Relaxed surfaces of WRuB4 (Pmma)

Miller indices refer to the conventional cell with roughly a = 7.5 Å, b = 2.9 Å, c = 5.0 Å. A slab's termination, or an adsorbate's site, needn't be the most stable one. Unless it was free, the lattice is the bulk crystal's, which may come from another functional.

A (001) slab (24 B, 6 Ru and 6 W atoms), relaxed in r2SCAN:
36
Lattice="2.8958 0 0 0 7.5027 0 0 0 28.2186" pbc="T T F"
B 1.448 0.292 7.55
B 1.448 3.459 7.55
Ru 1.448 5.627 7.578
W 0 1.876 8.177
B 0 4.118 8.155
B 0 7.136 8.155
B 0 0.345 9.901
B 0 3.407 9.901
W 0 5.627 9.92
Ru 1.448 1.876 10.71
B 1.448 4.088 10.751
B 1.448 7.166 10.751
B 1.448 0.331 12.421
B 1.448 3.42 12.421
Ru 1.448 5.627 12.443
W 0 1.876 13.25
B 0 4.108 13.271
B 0 7.146 13.271
B 0 0.357 14.948
B 0 3.395 14.948
W 0 5.627 14.969
Ru 1.448 1.876 15.775
B 1.448 4.082 15.798
B 1.448 7.172 15.798
B 1.448 0.337 17.468
B 1.448 3.414 17.468
Ru 1.448 5.627 17.509
W 0 1.876 18.299
B 0 4.096 18.318
B 0 7.158 18.318
W 0 5.627 20.041
B 0 0.367 20.064
B 0 3.385 20.064
Ru 1.448 1.876 20.64
B 1.448 4.044 20.669
B 1.448 7.21 20.669

A (011) slab (40 B, 10 Ru and 10 W atoms), relaxed in r2SCAN:
60
Lattice="5.8226 0 0 0 7.5027 0 0 0 25.6345" pbc="T T F"
B 3.642 0.357 7.53
B 3.642 3.394 7.53
W 3.647 5.627 7.472
B 0.765 0.323 7.606
B 0.765 3.428 7.606
Ru 0.735 5.627 7.586
B 2.22 4.087 8.145
B 5.105 4.11 8.076
B 5.105 7.144 8.076
B 2.22 7.167 8.145
W 5.125 1.876 8.213
Ru 2.206 1.876 8.25
B 2.213 0.342 9.899
B 5.133 0.322 9.87
B 2.213 3.409 9.899
B 5.133 3.43 9.87
W 2.215 5.627 9.89
Ru 5.119 5.627 9.916
Ru 0.755 1.876 10.718
W 3.694 1.876 10.697
B 0.758 4.087 10.725
B 3.685 4.105 10.723
B 3.685 7.149 10.723
B 0.758 7.167 10.725
B 3.691 0.334 12.394
B 0.768 0.354 12.399
B 0.768 3.397 12.399
B 3.691 3.418 12.394
W 0.764 5.627 12.407
Ru 3.681 5.627 12.408
W 2.24 1.876 13.227
Ru 5.145 1.876 13.226
B 2.236 4.106 13.235
B 5.136 4.085 13.241
B 2.236 7.148 13.235
B 5.136 7.169 13.241
B 2.246 0.335 14.91
B 5.142 0.354 14.911
B 2.246 3.416 14.91
B 5.142 3.398 14.911
Ru 2.249 5.627 14.917
W 5.133 5.627 14.937
W 0.789 1.876 15.745
Ru 3.708 1.876 15.719
B 0.791 4.093 15.736
B 0.791 7.161 15.736
B 3.694 4.073 15.764
B 3.694 7.181 15.764
Ru 0.798 5.627 17.384
W 3.702 5.627 17.422
B 0.785 0.335 17.489
B 0.785 3.416 17.489
B 3.722 0.359 17.558
B 3.722 3.392 17.558
Ru 2.269 1.876 18.048
B 2.239 4.075 18.029
B 2.239 7.179 18.029
B 5.184 4.108 18.105
B 5.184 7.146 18.105
W 5.18 1.876 18.162

A (013) slab (64 B, 16 Ru and 16 W atoms), relaxed in r2SCAN:
96
Lattice="7.5027 0 0 0 10.0493 0 0 0 26.3988" pbc="T T F"
B 0.342 7.994 7.442
B 3.409 7.994 7.442
B 4.017 9.537 7.449
B 7.237 9.537 7.449
W 5.627 8.078 7.468
Ru 1.876 9.466 7.586
B 4.108 7.004 8.665
B 7.146 7.004 8.665
B 0.371 0.42 8.763
B 3.38 0.42 8.763
W 5.627 0.396 8.789
W 1.876 7.059 8.825
Ru 1.876 1.975 9.012
B 4.034 1.976 9.011
B 7.22 1.976 9.011
Ru 5.627 5.505 9.012
B 0.309 5.485 9.055
B 3.442 5.485 9.055
B 0.368 2.914 10.305
B 3.383 2.914 10.305
W 5.627 2.874 10.256
B 4.093 4.532 10.304
B 7.161 4.532 10.304
Ru 1.876 4.581 10.289
B 0.33 7.891 10.262
B 3.422 7.891 10.262
Ru 5.627 7.957 10.274
W 1.876 9.55 10.274
B 4.099 9.585 10.277
B 7.155 9.585 10.277
B 0.335 0.351 11.745
B 3.416 0.351 11.745
Ru 5.627 0.362 11.724
W 5.627 5.41 11.744
Ru 1.876 7.065 11.735
B 4.083 7.081 11.733
B 7.171 7.081 11.733
W 1.876 2.03 11.766
B 4.103 2.028 11.751
B 7.151 2.028 11.751
B 0.346 5.405 11.757
B 3.405 5.405 11.757
B 0.33 2.871 13.203
B 3.422 2.871 13.203
Ru 5.627 2.876 13.18
W 1.876 4.538 13.203
B 4.108 4.547 13.204
B 7.146 4.547 13.204
B 0.357 7.899 13.195
B 3.394 7.899 13.195
W 5.627 7.907 13.196
Ru 1.876 9.569 13.219
B 4.081 9.574 13.195
B 7.173 9.574 13.195
B 0.352 0.368 14.648
B 3.4 0.368 14.648
W 5.627 0.366 14.633
B 4.097 7.04 14.642
B 7.157 7.04 14.642
Ru 1.876 2.034 14.675
B 4.086 2.045 14.654
B 7.168 2.045 14.654
B 0.331 5.365 14.666
B 3.42 5.365 14.666
Ru 5.627 5.38 14.664
W 1.876 7.035 14.655
B 0.347 2.86 16.122
B 3.404 2.86 16.122
W 5.627 2.895 16.124
Ru 1.876 4.488 16.125
B 4.081 4.554 16.137
B 7.173 4.554 16.137
B 0.341 7.914 16.095
B 3.41 7.914 16.095
Ru 5.627 7.864 16.109
B 4.119 9.531 16.094
B 7.135 9.531 16.094
W 1.876 9.571 16.143
B 4.06 6.96 17.343
B 7.194 6.96 17.343
B 0.282 0.42 17.388
B 3.469 0.42 17.388
Ru 5.627 0.42 17.387
Ru 1.876 6.94 17.387
W 1.876 1.999 17.61
B 4.123 1.976 17.636
B 7.131 1.976 17.636
W 5.627 5.386 17.574
B 0.356 5.441 17.734
B 3.395 5.441 17.734
Ru 5.627 2.979 18.813
B 0.266 2.908 18.95
B 3.486 2.908 18.95
W 1.876 4.367 18.931
B 4.094 4.451 18.957
B 7.16 4.451 18.957

A (102) slab (40 B, 10 Ru and 10 W atoms), relaxed in r2SCAN:
60
Lattice="2.8958 0 0 0 15.8328 0 0 0 27.3019" pbc="T T F"
B 1.448 13.344 7.792
B 0 14.034 7.999
B 0 2.463 8.524
B 1.448 10.131 8.514
W 0 11.868 8.644
Ru 1.448 3.923 8.811
B 1.448 1.788 9.046
W 0 0.121 9.092
Ru 1.448 8.081 9.254
B 0 9.732 9.297
B 1.448 5.949 9.728
B 0 13.849 9.804
B 0 6.822 10.294
B 1.448 14.783 10.382
B 1.448 2.993 10.732
B 0 10.938 10.74
W 0 4.734 11.063
Ru 1.448 12.653 11.052
Ru 1.448 0.897 11.459
W 0 8.827 11.455
B 0 2.617 11.741
B 1.448 10.561 11.763
B 0 6.717 12.167
B 1.448 14.637 12.17
B 0 15.557 12.741
B 1.448 7.635 12.751
B 0 3.819 13.136
B 1.448 11.72 13.148
Ru 1.448 5.541 13.437
W 0 13.452 13.452
W 0 1.717 13.85
Ru 1.448 9.628 13.865
B 1.448 3.449 14.154
B 0 11.35 14.166
B 1.448 7.534 14.551
B 0 15.445 14.561
B 1.448 0.531 15.132
B 0 8.452 15.135
B 1.448 4.608 15.539
B 0 12.552 15.56
W 0 6.342 15.847
Ru 1.448 14.272 15.843
Ru 1.448 2.516 16.249
W 0 10.435 16.239
B 0 4.231 16.562
B 1.448 12.176 16.569
B 1.448 0.386 16.919
B 0 8.347 17.008
B 0 1.319 17.498
B 1.448 9.22 17.574
B 0 5.437 18.005
Ru 1.448 7.088 18.048
W 0 15.048 18.21
B 1.448 13.381 18.256
Ru 1.448 11.246 18.491
W 0 3.301 18.658
B 1.448 5.038 18.788
B 0 12.706 18.778
B 0 1.135 19.303
B 1.448 1.825 19.51
